Relaxed structures from a DFT study of the N vacancy at the threading screw (c-type) dislocation in GaN (P63mc)

They can include metastable forms and reference structures, such as a clean host or a free molecule. Learned potentials proposed many of the starting structures, and made any amorphous part.

The defect in the dipole's cell (Ga336N335, charge +1), relaxed in r2SCAN:
671
Lattice="17.5781 -19.2567 2.5678 20.6375 19.2567 -2.5087 0 0 10.3674" pbc="T T T"
N 15.38 13.301 -1.389
N 16.965 10.537 -1.333
N 23.314 10.564 -1.299
N 24.895 13.328 -1.291
N 20.139 10.541 -1.249
N 18.547 13.309 -1.184
N 21.72 13.319 -1.157
N 23.291 16.09 -0.99
Ga 13.745 8.701 -0.915
Ga 26.526 8.729 -0.887
N 20.114 16.081 -0.945
Ga 15.337 11.458 -0.795
Ga 15.339 5.949 -0.653
Ga 24.925 5.987 -0.673
Ga 16.932 8.71 -0.678
Ga 23.337 8.735 -0.662
Ga 24.934 11.481 -0.729
Ga 20.134 8.721 -0.578
Ga 18.527 11.463 -0.614
Ga 21.739 11.473 -0.593
Ga 16.93 14.212 -0.569
Ga 18.541 5.958 -0.501
Ga 21.731 5.973 -0.504
Ga 20.127 14.216 -0.454
Ga 23.325 14.224 -0.507
N 4.249 3.24 -0.253
Ga 16.951 3.21 -0.323
Ga 20.142 3.218 -0.271
Ga 23.323 3.242 -0.339
Ga 18.514 16.959 -0.238
Ga 21.704 16.967 -0.224
Ga 12.197 0.46 0.019
Ga 15.384 0.465 -0.008
Ga 18.567 0.466 0.007
Ga 21.737 0.479 0.018
Ga 24.878 0.515 -0.004
N 32.807 3.208 0.001
N 7.496 3.23 0.057
N 9.264 0.389 0.233
Ga 2.632 2.29 0.23
Ga 23.384 -2.265 0.386
Ga 5.828 2.288 0.351
Ga 34.457 2.26 0.382
N 28.252 -3.169 0.489
Ga 13.825 -2.285 0.479
N 9.054 5.951 0.501
N 31.226 5.962 0.472
Ga 26.564 -2.237 0.622
Ga 31.253 2.237 0.644
N 29.579 3.205 0.641
N 10.623 8.705 0.695
N 29.654 8.728 0.733
Ga 24.981 -5.017 0.785
N 8.947 -3.147 0.773
N 10.741 3.214 0.806
Ga 32.869 5.014 0.847
N 7.429 -5.926 0.917
Ga 12.244 -5.024 0.905
Ga 10.634 -2.245 0.936
Ga 9.051 2.386 0.87
Ga 7.394 5.032 0.871
N 28.063 5.963 0.928
N 12.223 5.946 0.972
N 13.795 8.698 1.041
Ga 10.652 -7.771 1.138
Ga 26.567 -7.782 1.081
N 31.379 -3.166 1.149
Ga 8.985 7.779 1.149
N 26.483 8.73 1.068
Ga 28.15 -4.998 1.189
N 15.392 11.441 1.157
N 24.899 11.495 1.225
N 5.813 -3.164 1.314
N 26.494 3.176 1.34
Ga 29.714 5.015 1.309
N 15.372 5.923 1.302
N 24.902 5.957 1.281
N 16.969 8.687 1.276
N 23.309 8.72 1.292
N 18.557 11.461 1.34
Ga 29.736 -7.787 1.447
Ga 9.065 -4.984 1.36
N 13.801 3.139 1.438
Ga 10.581 5.024 1.389
N 20.138 8.708 1.37
N 21.722 11.476 1.361
N 16.977 14.224 1.384
N 23.308 14.25 1.447
Ga 7.482 -7.77 1.496
N 34.518 -3.172 1.521
Ga 29.733 -2.202 1.538
N 18.552 5.941 1.455
N 21.729 5.956 1.451
Ga 12.161 7.787 1.537
Ga 28.118 7.8 1.543
N 20.138 14.235 1.498
N 16.973 3.169 1.634
N 23.33 3.188 1.618
Ga 13.752 10.538 1.648
Ga 31.323 -5.032 1.686
N 7.162 -0.371 1.661
N 28.246 0.359 1.723
N 20.153 3.182 1.684
Ga 26.528 10.566 1.715
N 18.547 16.993 1.715
N 21.713 17.001 1.73
Ga 5.88 -5.029 1.783
N 4.163 -0.391 1.804
Ga 28.128 2.295 1.84
Ga 26.533 5.054 1.815
Ga 15.341 7.782 1.841
Ga 24.936 7.809 1.848
Ga 15.366 13.259 1.843
Ga 7.398 -2.252 1.886
N 1.021 -0.411 1.853
N 32.873 -0.375 1.87
N 36.064 -0.413 1.922
N 15.414 0.396 1.948
Ga 13.746 5.026 1.869
Ga 16.945 10.53 1.894
Ga 23.339 10.563 1.927
Ga 24.932 13.321 1.937
N 12.251 0.29 1.974
N 18.589 0.42 1.962
N 21.774 0.427 1.975
N 24.976 0.417 1.96
Ga 18.541 7.792 2.001
Ga 21.741 7.806 2.004
Ga 20.14 10.551 1.99
Ga 18.541 13.293 2.043
N 29.535 -0.282 2.053
Ga 12.227 2.219 2.051
Ga 16.944 5.039 2.1
Ga 23.342 5.059 2.087
Ga 21.735 13.308 2.071
N 18.609 -16.024 2.248
Ga 4.25 -2.278 2.187
Ga 32.899 -2.292 2.153
N 2.619 2.351 2.186
Ga 20.144 5.047 2.167
Ga 23.323 16.061 2.237
N 15.395 -16.032 2.303
N 17.017 -2.337 2.277
N 20.209 -2.326 2.262
N 23.414 -2.321 2.345
Ga 8.805 0.344 2.307
Ga 15.377 2.286 2.317
Ga 24.941 2.314 2.285
N 34.442 2.341 2.342
N 5.806 2.38 2.3
Ga 20.127 16.047 2.283
N 13.837 -2.362 2.431
Ga 18.561 2.297 2.399
Ga 21.752 2.306 2.399
N 16.999 -13.291 2.5
N 20.212 -13.285 2.508
N 18.614 -5.072 2.483
N 21.814 -5.063 2.534
N 18.608 -10.55 2.603
N 17.01 -7.815 2.627
N 20.214 -7.807 2.615
N 15.418 -5.082 2.581
N 26.648 -2.337 2.6
Ga 2.6 0.463 2.588
Ga 5.717 0.475 2.582
N 31.229 2.421 2.635
N 13.786 -13.295 2.651
N 23.427 -13.289 2.689
N 15.401 -10.555 2.681
N 21.817 -10.546 2.682
N 25.012 -5.049 2.741
Ga 17.004 -0.456 2.699
Ga 20.182 -0.448 2.704
Ga 23.372 -0.433 2.733
Ga 34.479 0.441 2.689
Ga 31.361 0.543 2.69
Ga 37.654 0.454 2.666
Ga 17.014 -16.973 2.8
N 13.811 -7.818 2.792
N 23.416 -7.8 2.755
Ga 13.844 -0.461 2.751
Ga 26.58 -0.425 2.757
N 8.966 2.271 2.827
N 7.424 5.061 2.824
N 32.845 5.076 2.803
N 12.197 -10.541 2.906
N 25.019 -10.55 2.915
N 12.231 -5.092 2.857
N 10.679 -2.423 2.896
N 26.605 -7.797 3.037
Ga 18.616 -3.204 2.977
Ga 21.804 -3.191 3.015
Ga 4.203 3.214 2.974
Ga 15.416 -14.229 3.122
Ga 18.607 -14.221 3.057
Ga 21.793 -14.219 3.144
N 10.608 -7.773 3.095
N 28.204 -5.061 3.148
Ga 15.443 -3.213 3.064
Ga 10.716 -0.536 3.105
N 9.035 7.768 3.107
Ga 17.015 -11.473 3.234
Ga 20.202 -11.466 3.237
Ga 17.027 -5.964 3.201
Ga 20.209 -5.953 3.181
Ga 25.004 -3.166 3.191
Ga 32.872 3.196 3.223
Ga 15.43 -8.723 3.338
Ga 18.614 -8.714 3.254
Ga 21.798 -8.707 3.321
Ga 23.392 -5.942 3.311
N 9.009 -4.993 3.321
Ga 7.378 3.18 3.269
N 29.63 5.032 3.27
Ga 13.826 -11.474 3.384
Ga 23.385 -11.467 3.4
N 29.787 -7.798 3.404
Ga 13.853 -5.977 3.38
Ga 12.302 -3.242 3.361
N 10.63 4.972 3.352
Ga 24.975 -8.711 3.537
N 7.432 -7.756 3.454
N 29.933 -2.483 3.48
N 12.208 7.753 3.495
N 28.065 7.794 3.5
Ga 12.239 -8.708 3.567
Ga 26.558 -5.95 3.607
N 31.417 -5.088 3.634
N 13.792 10.529 3.605
Ga 10.651 -11.471 3.677
Ga 10.656 -5.935 3.723
N 5.844 -4.981 3.741
Ga 28.194 -3.232 3.712
Ga 8.979 5.926 3.725
Ga 31.29 5.943 3.697
N 26.487 10.563 3.671
N 7.429 -2.172 3.845
N 27.954 2.253 3.795
N 13.799 4.988 3.827
N 26.459 5.044 3.77
N 15.382 7.765 3.798
N 24.891 7.804 3.804
N 16.967 10.535 3.848
N 15.38 13.3 3.795
Ga 9.066 -8.697 3.898
Ga 28.148 -8.713 3.87
Ga 29.629 3.209 3.877
Ga 10.572 8.7 3.923
N 23.313 10.562 3.882
N 24.895 13.327 3.893
Ga 29.747 -5.967 4.035
Ga 9.08 -3.166 3.978
N 12.243 2.177 3.997
Ga 10.564 3.137 3.998
N 23.302 5.044 4.041
N 18.558 7.784 3.975
N 21.719 7.8 3.979
Ga 29.704 8.718 3.96
N 20.139 10.547 3.964
N 18.547 13.308 4
N 21.72 13.319 4.027
Ga 7.48 -5.93 4.144
N 32.986 -2.267 4.101
N 4.254 -2.234 4.142
Ga 29.726 -0.703 4.127
N 16.969 5.016 4.056
N 20.139 5.029 4.121
N 24.871 2.286 4.236
Ga 12.152 5.931 4.199
Ga 28.109 5.97 4.157
N 20.114 16.081 4.239
N 23.291 16.09 4.194
N 15.384 2.249 4.272
Ga 13.746 8.7 4.267
Ga 26.525 8.728 4.295
Ga 31.39 -3.305 4.4
N 18.558 2.266 4.354
N 21.727 2.277 4.353
Ga 15.339 11.456 4.385
Ga 5.897 -3.174 4.538
N 2.643 0.501 4.541
N 5.848 0.535 4.515
Ga 15.34 5.948 4.527
Ga 24.924 5.986 4.508
Ga 16.93 8.709 4.501
Ga 23.34 8.734 4.517
Ga 24.933 11.479 4.451
N 31.306 0.409 4.645
N 34.492 0.481 4.643
N 37.671 0.491 4.621
Ga 26.506 3.254 4.567
Ga 20.134 8.72 4.559
Ga 18.525 11.464 4.567
Ga 21.742 11.475 4.587
Ga 16.93 14.211 4.613
Ga 34.521 -3.226 4.747
N 13.778 -0.509 4.707
N 16.977 -0.491 4.654
N 20.158 -0.482 4.658
N 23.314 -0.477 4.686
N 26.4 -0.477 4.717
Ga 13.741 3.198 4.66
Ga 18.54 5.953 4.678
Ga 21.731 5.968 4.675
Ga 20.127 14.215 4.726
Ga 23.325 14.223 4.674
N 17.004 -16.918 4.757
Ga 23.324 3.241 4.843
N 18.601 -3.227 4.932
Ga 7.506 -0.401 4.9
Ga 28.009 0.509 4.927
N 4.249 3.241 4.931
Ga 16.951 3.209 4.859
Ga 20.142 3.217 4.91
Ga 18.514 16.958 4.945
N 18.604 -14.175 5.011
N 15.393 -3.233 5.021
N 21.808 -3.222 4.972
Ga 4.257 -0.447 5.038
Ga 21.704 16.966 4.959
N 15.403 -14.182 5.078
N 21.803 -14.166 5.098
N 20.215 -5.964 5.135
Ga 1.056 -0.458 5.082
Ga 32.891 -0.503 5.082
Ga 36.084 -0.472 5.148
N 10.464 -0.406 5.085
N 17.006 -11.444 5.188
N 20.21 -11.438 5.19
N 18.611 -8.704 5.207
N 17.006 -5.968 5.155
N 25.021 -3.215 5.153
Ga 12.197 0.459 5.203
Ga 15.384 0.464 5.175
Ga 18.567 0.465 5.19
Ga 21.737 0.479 5.201
Ga 24.878 0.514 5.179
N 7.497 3.231 5.241
N 32.806 3.209 5.185
N 13.802 -11.445 5.339
N 15.404 -8.707 5.293
N 21.818 -8.703 5.275
N 13.796 -5.965 5.337
N 23.423 -5.962 5.268
N 12.167 -3.207 5.325
N 23.414 -11.448 5.355
N 9.264 0.389 5.417
Ga 2.632 2.29 5.413
Ga 15.415 -16.061 5.529
Ga 18.601 -16.049 5.476
N 12.198 -8.704 5.523
N 25.02 -8.716 5.494
Ga 17.008 -2.288 5.506
Ga 20.196 -2.282 5.49
Ga 5.828 2.288 5.535
N 10.604 -11.466 5.635
N 26.624 -5.955 5.567
Ga 23.384 -2.266 5.569
Ga 34.457 2.261 5.566
Ga 17.011 -13.303 5.728
Ga 20.194 -13.295 5.737
N 10.59 -5.936 5.683
Ga 18.612 -5.037 5.713
N 28.252 -3.169 5.672
Ga 13.825 -2.286 5.663
N 9.055 5.951 5.685
N 31.225 5.962 5.655
Ga 18.607 -10.545 5.833
N 28.201 -8.726 5.827
Ga 20.205 -7.788 5.845
Ga 15.426 -5.041 5.812
Ga 21.799 -5.03 5.762
Ga 26.564 -2.238 5.805
Ga 31.252 2.238 5.828
N 29.578 3.206 5.825
Ga 13.831 -13.304 5.877
Ga 23.378 -13.301 5.915
Ga 15.423 -10.549 5.91
Ga 21.794 -10.542 5.911
N 9.019 -8.701 5.855
Ga 17.019 -7.793 5.858
N 10.625 8.705 5.879
N 29.651 8.729 5.917
Ga 13.833 -7.793 6.022
Ga 23.391 -7.785 5.983
N 29.794 -5.953 5.992
Ga 24.981 -5.017 5.969
N 8.947 -3.147 5.957
N 10.742 3.215 5.99
Ga 32.869 5.014 6.031
Ga 24.98 -10.553 6.143
Ga 12.238 -10.547 6.133
N 7.429 -5.927 6.101
Ga 12.244 -5.025 6.089
Ga 10.634 -2.245 6.119
Ga 9.052 2.386 6.055
Ga 7.394 5.033 6.054
N 28.061 5.964 6.112
N 12.225 5.947 6.155
N 13.802 8.699 6.224
Ga 10.652 -7.772 6.322
Ga 26.568 -7.782 6.264
N 31.379 -3.166 6.332
Ga 8.987 7.78 6.332
N 26.476 8.731 6.251
N 15.395 11.44 6.339
Ga 28.15 -4.998 6.373
N 24.897 11.494 6.407
Ga 9.065 -4.985 6.544
N 5.813 -3.165 6.498
N 26.492 3.177 6.524
Ga 29.713 5.016 6.493
N 15.377 5.925 6.485
N 24.897 5.96 6.464
N 16.982 8.693 6.458
N 23.295 8.727 6.474
N 18.561 11.442 6.522
N 21.719 11.459 6.542
Ga 29.736 -7.788 6.631
N 13.803 3.14 6.622
Ga 10.582 5.024 6.574
N 18.564 5.951 6.634
N 21.715 5.969 6.631
N 16.981 14.216 6.567
N 23.304 14.243 6.63
Ga 7.482 -7.771 6.68
N 34.518 -3.172 6.705
Ga 29.733 -2.202 6.721
Ga 12.163 7.787 6.721
Ga 28.115 7.801 6.727
N 20.138 14.23 6.68
N 7.162 -0.372 6.845
N 16.976 3.175 6.817
N 23.326 3.194 6.801
Ga 13.752 10.539 6.833
Ga 31.324 -5.033 6.869
N 28.246 0.36 6.907
N 20.153 3.186 6.866
Ga 26.527 10.567 6.9
N 18.547 16.99 6.898
N 21.712 16.998 6.914
Ga 5.88 -5.029 6.966
N 1.021 -0.411 7.037
N 4.163 -0.392 6.988
Ga 28.127 2.296 7.024
Ga 26.532 5.055 6.999
Ga 15.341 7.779 7.029
Ga 24.936 7.807 7.037
Ga 15.366 13.258 7.027
Ga 7.398 -2.252 7.07
N 32.873 -0.376 7.054
N 36.064 -0.413 7.106
N 15.415 0.398 7.131
N 18.589 0.421 7.146
N 24.975 0.419 7.143
Ga 13.748 5.027 7.053
Ga 16.941 10.533 7.086
Ga 23.344 10.566 7.119
Ga 24.933 13.321 7.121
N 29.535 -0.282 7.238
N 12.251 0.292 7.157
N 21.774 0.429 7.158
Ga 12.228 2.22 7.235
Ga 18.525 7.786 7.193
Ga 21.755 7.803 7.197
Ga 20.141 10.549 7.178
Ga 18.545 13.291 7.232
Ga 32.899 -2.293 7.337
Ga 16.941 5.042 7.288
Ga 23.343 5.062 7.275
Ga 21.731 13.307 7.259
N 18.609 -16.023 7.432
Ga 4.25 -2.278 7.37
N 20.209 -2.325 7.446
N 2.619 2.351 7.37
Ga 20.144 5.045 7.358
Ga 23.322 16.058 7.421
N 15.395 -16.031 7.487
N 17.017 -2.336 7.461
N 23.414 -2.32 7.528
Ga 8.805 0.344 7.49
Ga 15.379 2.288 7.501
Ga 24.94 2.317 7.469
N 34.442 2.341 7.526
N 5.806 2.38 7.484
Ga 20.127 16.046 7.467
N 13.837 -2.361 7.615
Ga 18.562 2.297 7.584
Ga 21.751 2.307 7.584
N 16.999 -13.291 7.683
N 20.212 -13.285 7.691
N 18.614 -5.071 7.667
N 21.814 -5.062 7.717
N 13.786 -13.295 7.834
N 18.608 -10.55 7.787
N 17.01 -7.814 7.811
N 20.214 -7.807 7.798
N 15.418 -5.081 7.765
N 26.648 -2.336 7.784
Ga 2.601 0.463 7.771
Ga 5.717 0.475 7.766
N 31.229 2.421 7.819
N 23.427 -13.288 7.873
N 15.4 -10.555 7.864
N 21.817 -10.546 7.865
N 23.416 -7.8 7.938
N 25.013 -5.048 7.925
Ga 13.845 -0.46 7.934
Ga 17.005 -0.455 7.883
Ga 20.183 -0.447 7.888
Ga 23.372 -0.432 7.917
Ga 26.579 -0.424 7.94
Ga 34.479 0.441 7.873
Ga 31.361 0.542 7.873
Ga 37.654 0.454 7.85
Ga 17.014 -16.973 7.984
N 13.811 -7.818 7.975
N 12.231 -5.092 8.041
N 8.966 2.271 8.01
N 7.424 5.061 8.008
N 32.845 5.076 7.987
N 12.196 -10.541 8.09
N 25.02 -10.55 8.099
N 10.678 -2.422 8.079
Ga 18.607 -14.221 8.24
N 26.605 -7.797 8.221
Ga 15.443 -3.212 8.248
Ga 18.616 -3.203 8.161
Ga 21.804 -3.191 8.199
Ga 4.203 3.214 8.157
Ga 15.416 -14.229 8.306
Ga 21.794 -14.219 8.328
N 10.607 -7.773 8.279
N 28.204 -5.061 8.332
Ga 10.716 -0.536 8.289
N 9.035 7.768 8.29
Ga 17.015 -11.473 8.417
Ga 20.202 -11.465 8.421
Ga 18.614 -8.714 8.437
Ga 17.027 -5.963 8.385
Ga 20.209 -5.953 8.364
Ga 25.003 -3.166 8.375
Ga 32.872 3.196 8.406
Ga 15.43 -8.723 8.522
Ga 21.798 -8.707 8.505
Ga 23.392 -5.942 8.495
N 9.009 -4.993 8.505
Ga 12.302 -3.242 8.545
Ga 7.378 3.18 8.453
N 10.63 4.972 8.535
N 29.63 5.032 8.454
Ga 13.826 -11.474 8.568
Ga 23.386 -11.467 8.584
N 7.431 -7.756 8.637
N 29.789 -7.798 8.588
Ga 13.853 -5.977 8.564
Ga 24.976 -8.71 8.721
N 29.933 -2.483 8.664
N 12.208 7.754 8.678
N 28.064 7.795 8.683
Ga 12.239 -8.708 8.75
Ga 26.558 -5.95 8.791
N 31.418 -5.089 8.818
N 13.792 10.53 8.788
Ga 10.649 -11.471 8.861
Ga 10.656 -5.935 8.907
N 5.843 -4.982 8.925
Ga 28.194 -3.232 8.896
Ga 8.979 5.926 8.909
Ga 31.29 5.943 8.881
N 26.487 10.564 8.855
N 7.428 -2.173 9.029
N 27.954 2.254 8.978
N 13.799 4.989 9.01
N 26.458 5.045 8.953
N 15.382 7.767 8.981
N 24.89 7.806 8.987
Ga 9.065 -8.696 9.082
Ga 28.149 -8.712 9.054
Ga 29.629 3.21 9.061
N 18.563 7.791 9.129
N 21.715 7.806 9.133
Ga 10.572 8.7 9.106
Ga 29.704 8.718 9.143
Ga 29.747 -5.967 9.219
Ga 9.08 -3.165 9.162
N 12.243 2.178 9.18
Ga 10.564 3.137 9.182
N 16.97 5.019 9.239
N 23.301 5.048 9.224
Ga 7.48 -5.93 9.328
N 32.988 -2.27 9.285
N 4.253 -2.236 9.326
Ga 29.726 -0.703 9.311
N 20.139 5.031 9.307
Ga 28.109 5.971 9.341
N 24.87 2.288 9.419
Ga 12.152 5.932 9.383
N 15.384 2.25 9.455
N 18.558 2.268 9.537
N 21.726 2.279 9.536
Ga 31.39 -3.305 9.583
Ga 5.897 -3.174 9.722
N 2.643 0.5 9.724
N 5.847 0.534 9.698
N 16.978 -0.49 9.838
N 20.158 -0.481 9.841
N 31.307 0.408 9.828
N 34.492 0.48 9.826
N 37.671 0.489 9.804
Ga 13.741 3.199 9.844
Ga 26.506 3.254 9.751
N 17.004 -16.918 9.941
Ga 34.523 -3.229 9.931
N 13.778 -0.508 9.89
N 23.314 -0.477 9.869
N 26.4 -0.476 9.9
N 18.601 -3.227 10.116
Ga 7.506 -0.402 10.083
Ga 28.009 0.51 10.11
N 18.604 -14.175 10.195
N 15.394 -3.233 10.204
N 21.808 -3.221 10.155
Ga 4.257 -0.448 10.222
N 15.403 -14.182 10.261
N 21.803 -14.166 10.282
N 17.006 -5.968 10.339
N 20.215 -5.964 10.319
N 25.021 -3.215 10.336
Ga 1.056 -0.459 10.265
Ga 32.891 -0.504 10.266
Ga 36.084 -0.473 10.332
N 10.464 -0.406 10.269
N 17.006 -11.444 10.371
N 20.21 -11.438 10.374
N 18.611 -8.704 10.391
N 13.802 -11.445 10.523
N 23.414 -11.448 10.538
N 15.404 -8.707 10.476
N 21.818 -8.703 10.459
N 13.796 -5.965 10.521
N 23.423 -5.962 10.451
N 12.167 -3.207 10.509
Ga 15.415 -16.061 10.713
Ga 18.601 -16.05 10.66
N 12.198 -8.704 10.707
N 25.02 -8.716 10.678
Ga 17.008 -2.287 10.69
Ga 20.196 -2.282 10.673
N 10.604 -11.465 10.818
N 26.623 -5.955 10.751
Ga 17.011 -13.303 10.912
Ga 20.194 -13.295 10.92
N 10.59 -5.936 10.867
Ga 18.612 -5.037 10.897
Ga 21.799 -5.03 10.946
Ga 18.607 -10.545 11.017
N 9.019 -8.701 11.039
N 28.201 -8.726 11.011
Ga 17.019 -7.793 11.041
Ga 20.205 -7.788 11.028
Ga 15.426 -5.041 10.995
Ga 13.831 -13.304 11.061
Ga 23.378 -13.301 11.099
Ga 15.423 -10.549 11.094
Ga 21.794 -10.542 11.094
Ga 13.833 -7.793 11.205
Ga 23.391 -7.785 11.167
N 29.793 -5.952 11.176
Ga 24.979 -10.552 11.326
Ga 12.238 -10.547 11.317
